Relaxed structures: Pnma GdGaO3(110) on P63mc ZnO(10-10)

1 cell of GdGaO3(110) on 3 of ZnO(10-10), with [001] along [0001]; the film is strained by +3.4% and −1.6% in the plane and −0.1% along its normal. The learned potential PET-MAD placed the film on the substrate, for up to three pairs of terminations. DFT then relaxed up to 6 Å on each side of the interface, with the rest of the substrate held and the rest of the film rigid, and the same atoms of each slab alone.

The interface (18 Ga, 18 Gd, 102 O and 48 Zn atoms), relaxed in r2SCAN+rVV10:
186
Lattice="0 5.2019 0 -9.6961 0 0 0 0 56" pbc="T T F"
O -8.083 3.217 7.133
O -4.851 3.217 7.133
O -1.619 3.217 7.133
Zn -8.087 5.027 7.457
Zn -4.855 5.027 7.457
Zn -1.623 5.027 7.457
Zn -6.467 2.608 7.935
Zn -3.235 2.608 7.935
Zn -0.003 2.608 7.935
O -6.471 0.644 8.062
O -3.239 0.644 8.062
O -0.007 0.644 8.062
O -6.465 3.235 9.891
O -3.233 3.235 9.891
O -0.001 3.235 9.891
Zn -6.465 5.194 9.964
Zn -3.233 5.194 9.964
Zn -0.001 5.194 9.964
O -8.081 0.644 10.841
O -4.849 0.644 10.841
O -1.617 0.644 10.841
Zn -8.081 2.624 10.809
Zn -4.849 2.624 10.809
Zn -1.617 2.624 10.809
Zn -8.08 0.002 12.695
Zn -4.848 0.002 12.695
Zn -1.616 0.002 12.695
O -8.08 3.228 12.695
O -4.848 3.228 12.695
O -1.616 3.228 12.695
O -6.464 0.627 13.628
O -3.232 0.627 13.628
O 0 0.627 13.628
Zn -6.464 2.603 13.628
Zn -3.232 2.603 13.628
Zn 0 2.603 13.628
Zn -6.464 0.002 15.494
Zn -3.232 0.002 15.494
Zn 0 0.002 15.494
O -6.464 3.228 15.494
O -3.232 3.228 15.494
O 0 3.228 15.494
O -8.08 0.627 16.427
O -4.848 0.627 16.427
O -1.616 0.627 16.427
Zn -8.08 2.603 16.427
Zn -4.848 2.603 16.427
Zn -1.616 2.603 16.427
Zn -8.08 0.002 18.293
Zn -4.848 0.002 18.293
Zn -1.616 0.002 18.293
O -8.08 3.228 18.293
O -4.848 3.228 18.293
O -1.616 3.228 18.293
O -6.464 0.627 19.226
O -3.232 0.627 19.226
O 0 0.627 19.226
Zn -6.464 2.603 19.226
Zn -3.232 2.603 19.226
Zn 0 2.603 19.226
Zn -6.464 0.002 21.092
Zn -3.232 0.002 21.092
Zn 0 0.002 21.092
O -6.464 3.228 21.092
O -3.232 3.228 21.092
O 0 3.228 21.092
O -8.08 0.627 22.025
O -4.848 0.627 22.025
O -1.616 0.627 22.025
Zn -8.08 2.603 22.025
Zn -4.848 2.603 22.025
Zn -1.616 2.603 22.025
Zn -8.092 0.013 23.921
Zn -4.742 0.014 23.88
Zn -1.711 0.02 23.895
O -8.066 3.239 23.86
O -4.753 3.247 23.883
O -1.717 3.25 23.884
Zn -0.046 2.588 24.648
O -6.391 0.623 24.722
Zn -6.408 2.587 24.677
O -0.073 0.626 24.752
O -3.24 0.676 25.014
Zn -3.238 2.672 25.006
O -6.367 3.18 26.526
O -0.016 3.223 26.466
Zn -6.249 5.145 26.545
Zn -0.217 0.002 26.635
Zn -3.208 0.17 26.949
O -3.247 3.357 26.92
O -8.055 0.42 27.091
Zn -8.061 2.426 27.147
Zn -1.501 2.774 27.661
Zn -4.931 2.685 27.797
O -4.918 0.702 27.907
O -1.598 0.836 27.877
O -0.462 3.962 29.022
O -8.009 2.162 29.071
O -5.776 3.732 29.238
Gd -8.013 5.043 29.196
Ga -4.89 0.042 29.853
Ga -9.495 2.591 30.094
O -3.706 1.364 30.392
Gd -1.805 5.168 30.529
O -6.502 0.485 30.855
O -9.411 0.875 30.974
Gd -6.18 2.69 31.209
O -1.451 2.968 31.16
O -8.305 3.567 31.232
O -4.027 4.058 31.344
Ga -3.127 2.439 32.016
Ga -7.949 5.141 32.213
O -2.14 0.863 32.724
O -4.82 1.981 33.013
Gd -0.145 2.424 32.99
O -7.675 1.508 33.25
O -6.561 4.109 33.219
O -9.463 4.611 33.406
Gd -4.415 4.977 33.474
O -2.428 3.492 33.685
Ga -6.273 2.504 34.33
Ga -1.454 5.1 34.334
O -0.423 1.482 35.002
Gd -8.108 0.01 35.157
O -3.131 0.434 35.32
O -4.927 3.534 35.446
O -6 0.905 35.47
O -7.744 3.054 35.602
Gd -2.814 2.618 35.76
O -0.782 4.069 35.916
Ga -9.468 2.503 36.573
Ga -4.619 5.102 36.575
O -8.456 0.935 37.232
Gd -6.428 2.383 37.389
O -1.495 1.952 37.547
O -4.314 1.471 37.702
O -3.239 4.099 37.679
O -6.108 4.571 37.829
Gd -1.131 4.995 37.993
O -8.82 3.521 38.148
Ga -2.937 2.502 38.806
Ga -7.784 5.101 38.807
O -6.751 1.482 39.466
Gd -4.74 0.01 39.621
O -9.46 0.434 39.784
O -2.633 0.905 39.934
O -1.559 3.534 39.91
O -4.376 3.054 40.066
Gd -9.142 2.618 40.224
O -7.111 4.069 40.38
Ga -6.1 2.503 41.037
Ga -1.251 5.102 41.039
O -5.088 0.935 41.696
Gd -3.06 2.383 41.853
O -7.824 1.952 42.011
O -9.568 4.099 42.143
O -0.946 1.471 42.165
O -2.74 4.571 42.293
Gd -7.459 4.995 42.457
O -5.452 3.521 42.612
Ga -9.265 2.502 43.27
Ga -4.416 5.101 43.271
O -3.413 1.515 43.908
Gd -1.42 0.029 44.046
O -6.112 0.433 44.203
O -7.85 3.486 44.27
O -9.001 0.88 44.402
O -1.028 3.081 44.605
Gd -5.744 2.59 44.651
O -3.745 4.124 44.837
Ga -7.577 4.994 45.424
Ga -2.732 2.589 45.549
O -1.749 0.976 46.125
Gd -9.372 2.192 46.39
O -7.308 1.37 46.504
O -4.402 2.028 46.47
O -6.189 3.994 46.497
O -8.985 4.308 46.693
Gd -4.194 5.046 46.9
O -2.26 3.724 47.229
Ga -0.959 4.979 47.412
Ga -6.036 2.28 47.691
O -9.652 0.956 48.345
Gd -7.545 5.036 48.44
O -5.504 0.648 48.483
O -7.163 3.024 48.899

The strained slab of Pnma GdGaO3(110) alone (18 Ga, 18 Gd and 54 O atoms), relaxed in r2SCAN+rVV10:
90
Lattice="0 5.2019 0 -9.6961 0 0 0 0 33.6" pbc="T T F"
O -8.334 2.017 6.72
O -0.382 4.325 7.079
Gd -8.017 5.138 7.09
O -5.902 4.029 7.205
Ga -9.543 2.706 7.892
Ga -4.915 5.2 8.153
O -3.659 1.29 8.362
Gd -1.705 5.163 8.685
O -6.574 0.631 8.904
O -9.376 1.008 9.063
O -1.488 2.941 9.087
O -8.298 3.632 9.091
Gd -6.219 2.783 9.176
O -4.106 4.023 9.435
Ga -3.146 2.424 10.043
Ga -8.001 0.005 10.155
O -2.153 0.896 10.773
Gd -0.138 2.422 10.94
O -4.847 1.963 10.996
O -6.599 4.12 11.194
O -7.7 1.522 11.291
O -9.485 4.614 11.362
Gd -4.462 4.982 11.538
O -2.444 3.508 11.664
Ga -6.31 2.503 12.305
Ga -1.453 5.105 12.344
O -0.43 1.482 12.995
Gd -8.115 0.011 13.15
O -3.138 0.435 13.314
O -4.934 3.534 13.44
O -6.008 0.906 13.463
O -7.751 3.055 13.595
Gd -2.821 2.619 13.753
O -0.79 4.07 13.91
Ga -9.475 2.504 14.567
Ga -4.626 5.103 14.568
O -8.463 0.935 15.225
Gd -6.435 2.383 15.382
O -1.502 1.953 15.541
O -4.321 1.472 15.695
O -3.246 4.099 15.672
O -6.115 4.571 15.823
Gd -1.138 4.995 15.986
O -8.827 3.522 16.141
Ga -2.944 2.503 16.799
Ga -7.791 5.102 16.8
O -6.758 1.482 17.459
Gd -4.747 0.011 17.614
O -9.467 0.435 17.778
O -2.64 0.906 17.927
O -1.566 3.534 17.904
O -4.383 3.055 18.059
Gd -9.149 2.619 18.217
O -7.118 4.07 18.374
Ga -6.107 2.504 19.031
Ga -1.258 5.103 19.032
O -5.096 0.935 19.689
Gd -3.067 2.383 19.847
O -7.831 1.953 20.005
O -9.575 4.099 20.136
O -0.953 1.472 20.159
O -2.747 4.571 20.287
Gd -7.466 4.995 20.451
O -5.459 3.522 20.605
Ga -9.272 2.503 21.264
Ga -4.423 5.102 21.264
O -3.421 1.516 21.901
Gd -1.427 0.03 22.039
O -6.119 0.433 22.196
O -7.857 3.487 22.263
O -9.008 0.88 22.395
Gd -5.751 2.59 22.645
O -1.035 3.081 22.599
O -3.752 4.125 22.831
Ga -7.585 4.995 23.418
Ga -2.739 2.589 23.542
O -1.756 0.977 24.118
Gd -9.38 2.193 24.383
O -7.315 1.37 24.498
O -4.41 2.028 24.463
O -6.197 3.995 24.49
O -8.992 4.308 24.687
Gd -4.201 5.046 24.894
O -2.267 3.724 25.223
Ga -0.966 4.98 25.405
Ga -6.043 2.28 25.684
O -9.659 0.957 26.338
Gd -7.553 5.036 26.433
O -5.511 0.648 26.477
O -7.17 3.025 26.893

The interface (18 Ga, 18 Gd, 102 O and 48 Zn atoms), relaxed in r2SCAN+rVV10:
186
Lattice="0 5.2019 0 -9.6961 0 0 0 0 56" pbc="T T F"
O -8.083 3.217 7.167
O -4.851 3.217 7.167
O -1.619 3.217 7.167
Zn -8.087 5.027 7.49
Zn -4.855 5.027 7.49
Zn -1.623 5.027 7.49
Zn -6.467 2.608 7.968
Zn -3.235 2.608 7.968
Zn -0.003 2.608 7.968
O -6.471 0.644 8.095
O -3.239 0.644 8.095
O -0.007 0.644 8.095
O -6.465 3.235 9.925
O -3.233 3.235 9.925
O -0.001 3.235 9.925
Zn -6.465 5.194 9.997
Zn -3.233 5.194 9.997
Zn -0.001 5.194 9.997
Zn -8.081 2.624 10.842
Zn -4.849 2.624 10.842
Zn -1.617 2.624 10.842
O -8.081 0.644 10.874
O -4.849 0.644 10.874
O -1.617 0.644 10.874
Zn -8.08 0.002 12.728
Zn -4.848 0.002 12.728
Zn -1.616 0.002 12.728
O -8.08 3.228 12.728
O -4.848 3.228 12.728
O -1.616 3.228 12.728
O -6.464 0.627 13.661
O -3.232 0.627 13.661
O 0 0.627 13.661
Zn -6.464 2.603 13.661
Zn -3.232 2.603 13.661
Zn 0 2.603 13.661
Zn -6.464 0.002 15.527
Zn -3.232 0.002 15.527
Zn 0 0.002 15.527
O -6.464 3.228 15.527
O -3.232 3.228 15.527
O 0 3.228 15.527
O -8.08 0.627 16.46
O -4.848 0.627 16.46
O -1.616 0.627 16.46
Zn -8.08 2.603 16.46
Zn -4.848 2.603 16.46
Zn -1.616 2.603 16.46
Zn -8.08 0.002 18.326
Zn -4.848 0.002 18.326
Zn -1.616 0.002 18.326
O -8.08 3.228 18.326
O -4.848 3.228 18.326
O -1.616 3.228 18.326
O -6.464 0.627 19.259
O -3.232 0.627 19.259
O 0 0.627 19.259
Zn -6.464 2.603 19.259
Zn -3.232 2.603 19.259
Zn 0 2.603 19.259
Zn -6.464 0.002 21.125
Zn -3.232 0.002 21.125
Zn 0 0.002 21.125
O -6.464 3.228 21.125
O -3.232 3.228 21.125
O 0 3.228 21.125
O -8.08 0.627 22.058
O -4.848 0.627 22.058
O -1.616 0.627 22.058
Zn -8.08 2.603 22.058
Zn -4.848 2.603 22.058
Zn -1.616 2.603 22.058
Zn -8.206 0.023 23.916
Zn -4.789 0 23.913
O -8.189 3.247 23.94
O -4.857 3.236 23.897
O -1.592 3.217 23.909
Zn -1.557 5.192 23.946
O -6.49 0.71 24.614
Zn -3.223 2.527 24.743
Zn -6.511 2.674 24.773
O -3.178 0.558 24.883
Zn -0.063 2.608 24.987
O -0.023 0.618 25.05
Zn -6.596 0.094 26.394
O -3.288 3.095 26.569
O -6.53 3.327 26.643
Zn -3.156 5.047 26.755
O -0.205 3.251 26.867
Zn -9.65 0.035 27.027
O -4.89 0.473 27.378
Zn -4.887 2.421 27.421
Zn -8.167 2.697 27.61
O -7.926 0.758 27.66
Zn -1.822 2.569 27.838
O -1.662 0.564 28.047
O -2.924 3.496 29.149
Gd -5.93 4.753 29.128
O -5.591 2.49 29.276
O -8.038 3.73 29.309
Ga -2.083 4.982 29.799
Ga -7.399 2.298 30.307
O -6.723 0.667 30.806
Gd -4.115 2.475 30.949
O -2.23 1.249 30.995
O -9.101 1.76 30.984
O -4.324 4.699 31.062
O -1.201 4.066 31.204
Gd -8.752 4.788 31.411
O -6.717 3.388 31.689
Ga -0.869 2.33 32.041
Ga -5.776 5.027 32.34
O -4.764 1.372 32.898
Gd -2.708 5.104 32.95
O -7.468 0.266 33.278
O -0.619 0.819 33.338
O -2.473 2.856 33.293
O -9.28 3.383 33.324
Gd -7.174 2.467 33.684
O -5.032 3.969 33.79
Ga -4.087 2.37 34.44
Ga -8.978 4.974 34.43
O -3.073 0.801 35.087
Gd -1.062 2.272 35.242
O -5.781 1.849 35.405
O -7.577 3.951 35.532
O -8.651 1.378 35.555
O -0.698 4.43 35.687
Gd -5.464 4.867 35.845
O -3.433 3.415 36.002
Ga -7.269 2.383 36.66
Ga -2.422 4.982 36.658
O -1.41 1.348 37.317
Gd -9.078 5.102 37.474
O -4.146 0.331 37.633
O -6.964 0.812 37.787
O -5.889 3.386 37.764
O -8.758 2.914 37.914
Gd -3.781 2.49 38.078
O -1.774 3.963 38.233
Ga -0.738 2.384 38.892
Ga -5.587 4.982 38.891
O -9.401 0.801 39.551
Gd -7.39 2.272 39.706
O -2.413 1.849 39.869
O -5.283 1.378 40.019
O -4.21 3.951 39.996
O -7.026 4.43 40.151
Gd -2.096 4.867 40.309
O -0.065 3.415 40.466
Ga -3.901 2.383 41.124
Ga -8.75 4.982 41.122
O -7.739 1.348 41.781
Gd -5.71 5.102 41.938
O -0.778 0.331 42.097
O -2.521 3.386 42.228
O -3.596 0.812 42.251
O -5.39 2.914 42.379
Gd -0.413 2.49 42.542
O -8.102 3.963 42.697
Ga -7.066 2.384 43.356
Ga -2.219 4.982 43.355
O -6.05 0.826 43.924
Gd -3.975 2.291 44.104
O -8.796 1.835 44.295
O -1.909 1.339 44.53
O -0.887 3.92 44.468
O -3.703 4.45 44.57
Gd -8.509 4.881 44.685
O -6.467 3.47 44.888
Ga -5.418 5.027 45.439
Ga -0.568 2.36 45.735
O -4.487 1.415 46.078
Gd -2.394 5.034 46.423
O -7.118 0.492 46.46
O -8.825 3.376 46.588
O -0.241 0.663 46.72
O -2.13 2.904 46.889
Gd -6.703 2.628 46.958
O -4.827 4.016 47.02
Ga -3.707 2.203 47.639
Ga -8.555 4.971 47.573
O -3.145 0.539 48.375
O -5.307 2.099 48.721
O -7.353 4.394 48.791
Gd -5.237 5.095 48.837

The strained slab of Pnma GdGaO3(110) alone (18 Ga, 18 Gd and 54 O atoms), relaxed in r2SCAN+rVV10:
90
Lattice="0 5.2019 0 -9.6961 0 0 0 0 33.6" pbc="T T F"
O -3.812 0.131 6.83
Gd -5.957 4.669 6.789
O -5.885 2.42 6.914
O -8.066 3.963 7.263
Ga -7.478 2.326 8.009
Ga -2.637 4.783 8.071
O -6.417 0.541 8.638
Gd -4.497 1.939 8.722
O -9.061 1.664 8.799
O -1.294 3.864 8.946
O -2.356 1.158 9.066
O -4.112 4.111 9.172
Gd -8.815 4.699 9.23
O -6.683 3.137 9.551
Ga -0.937 2.178 9.94
Ga -5.79 4.721 10.228
O -4.764 1.074 10.796
Gd -2.708 4.857 10.984
O -7.491 0.054 11.114
O -0.605 0.619 11.195
O -9.323 3.202 11.155
O -2.427 2.671 11.35
Gd -7.221 2.25 11.561
O -5.123 3.708 11.729
Ga -4.117 2.158 12.335
Ga -8.998 4.765 12.308
O -3.109 0.588 12.994
Gd -1.098 2.059 13.149
O -5.817 1.635 13.313
O -7.613 3.738 13.439
O -8.687 1.164 13.462
O -0.734 4.217 13.594
Gd -5.5 4.653 13.752
O -3.469 3.202 13.909
Ga -7.305 2.169 14.568
Ga -2.458 4.768 14.566
O -1.446 1.134 15.225
Gd -9.114 4.888 15.382
O -4.181 0.117 15.54
O -7 0.598 15.694
O -5.925 3.172 15.671
O -8.794 2.701 15.822
Gd -3.817 2.276 15.986
O -1.81 3.75 16.14
Ga -0.774 2.17 16.799
Ga -5.623 4.769 16.799
O -9.437 0.588 17.459
Gd -7.426 2.059 17.613
O -2.449 1.635 17.777
O -5.319 1.164 17.926
O -4.245 3.738 17.903
O -7.062 4.217 18.058
Gd -2.132 4.653 18.216
O -0.101 3.202 18.373
Ga -3.937 2.169 19.032
Ga -8.786 4.768 19.03
O -7.774 1.134 19.689
Gd -5.746 4.888 19.846
O -0.814 0.117 20.004
O -2.557 3.172 20.136
O -3.632 0.598 20.158
O -5.426 2.701 20.286
Gd -0.449 2.276 20.45
O -8.138 3.75 20.604
Ga -7.102 2.17 21.263
Ga -2.255 4.769 21.263
O -6.086 0.613 21.831
Gd -4.011 2.077 22.011
O -8.832 1.621 22.203
O -1.945 1.126 22.437
O -0.923 3.706 22.376
O -3.739 4.236 22.478
Gd -8.545 4.668 22.593
O -6.503 3.256 22.795
Ga -5.453 4.814 23.347
Ga -0.604 2.146 23.642
O -4.522 1.201 23.986
Gd -2.43 4.821 24.331
O -7.154 0.278 24.367
O -8.861 3.162 24.496
O -0.277 0.45 24.628
O -2.166 2.691 24.796
Gd -6.739 2.414 24.865
O -4.863 3.803 24.927
Ga -3.743 1.989 25.546
Ga -8.591 4.757 25.481
O -3.181 0.325 26.283
O -5.343 1.885 26.628
O -7.389 4.18 26.698
Gd -5.273 4.881 26.744
